Relaxed structures: Au(111) on AlF3(01−12) (rhombohedral trifluoride structure)

The metal film is strained to fit the substrate, and the learned potential PET-MAD placed it. DFT then relaxed the substrate's upper half and the film's two nearest planes, with the rest of the film rigid.

The substrate's slab alone (18 Al and 54 F atoms), relaxed in r2SCAN+rVV10:
72
Lattice="0 5.0022 0 -14.4046 0 0 0 0 31.3153" pbc="T T F"
F -11.52 2.199 5.5
F -6.719 2.199 5.5
F -1.917 2.199 5.5
F -13.115 0.629 6.813
F -8.313 0.629 6.813
F -3.512 0.629 6.813
F -13.511 3.173 6.856
F -8.71 3.173 6.856
F -3.908 3.173 6.856
Al -12.036 2.1 7.082
Al -7.235 2.1 7.082
Al -2.433 2.1 7.082
Al -14.403 4.584 7.382
Al -9.601 4.584 7.382
Al -4.8 4.584 7.382
F -10.636 0.99 7.54
F -5.834 0.99 7.54
F -1.033 0.99 7.54
F -11.048 3.596 7.564
F -6.246 3.596 7.564
F -1.445 3.596 7.564
F -12.464 2.004 8.924
F -7.662 2.004 8.924
F -2.861 2.004 8.924
F -13.858 4.514 9.027
F -9.056 4.514 9.027
F -4.255 4.514 9.027
F -11.046 0.427 10.357
F -6.245 0.427 10.357
F -1.443 0.427 10.357
F -10.561 2.929 10.357
F -5.759 2.929 10.357
F -0.957 2.929 10.357
Al -12.004 1.911 10.707
Al -7.202 1.911 10.707
Al -2.401 1.911 10.707
Al -9.603 4.412 10.707
Al -4.801 4.412 10.707
Al 0 4.412 10.707
F -13.439 0.895 11.068
F -8.637 0.895 11.068
F -3.836 0.895 11.068
F -12.961 3.383 11.068
F -8.159 3.383 11.068
F -3.357 3.383 11.068
F -11.446 1.809 12.387
F -6.645 1.809 12.387
F -1.843 1.809 12.387
F -10.06 4.319 12.489
F -5.258 4.319 12.489
F -0.457 4.319 12.489
F -13.44 2.727 13.85
F -8.639 2.727 13.85
F -3.837 2.727 13.85
F -13.029 0.33 13.872
F -8.228 0.33 13.872
F -3.426 0.33 13.872
Al -11.994 1.738 14.03
Al -7.192 1.738 14.03
Al -2.39 1.738 14.03
Al -9.627 4.223 14.332
Al -4.826 4.223 14.332
Al -0.024 4.223 14.332
F -10.708 0.69 14.601
F -5.907 0.69 14.601
F -1.105 0.69 14.601
F -11.102 3.148 14.559
F -6.3 3.148 14.559
F -1.499 3.148 14.559
F -13.913 4.125 15.913
F -9.111 4.125 15.913
F -4.309 4.125 15.913

The strained film alone (40 Au atoms), relaxed in r2SCAN+rVV10:
40
Lattice="0 5.0022 0 -14.4046 0 0 0 0 31.3153" pbc="T T F"
Au -12.203 0.032 17.977
Au -9.322 0.032 17.977
Au -6.441 0.032 17.977
Au -3.56 0.032 17.977
Au -0.679 0.032 17.977
Au -13.643 2.533 17.977
Au -10.762 2.533 17.977
Au -7.881 2.533 17.977
Au -5 2.533 17.977
Au -2.119 2.533 17.977
Au -12.205 1.692 20.393
Au -9.324 1.692 20.393
Au -6.443 1.692 20.393
Au -3.562 1.692 20.393
Au -0.681 1.692 20.393
Au -13.645 4.193 20.393
Au -10.764 4.193 20.393
Au -7.883 4.193 20.393
Au -5.003 4.193 20.393
Au -2.122 4.193 20.393
Au -13.644 0.853 22.751
Au -10.763 0.853 22.751
Au -7.882 0.853 22.751
Au -5.001 0.853 22.751
Au -2.12 0.853 22.751
Au -12.203 3.355 22.751
Au -9.322 3.355 22.751
Au -6.442 3.355 22.751
Au -3.561 3.355 22.751
Au -0.68 3.355 22.751
Au -12.203 0.02 25.118
Au -9.322 0.02 25.118
Au -6.442 0.02 25.118
Au -3.561 0.02 25.118
Au -0.68 0.02 25.118
Au -13.644 2.521 25.118
Au -10.763 2.521 25.118
Au -7.882 2.521 25.118
Au -5.001 2.521 25.118
Au -2.12 2.521 25.118
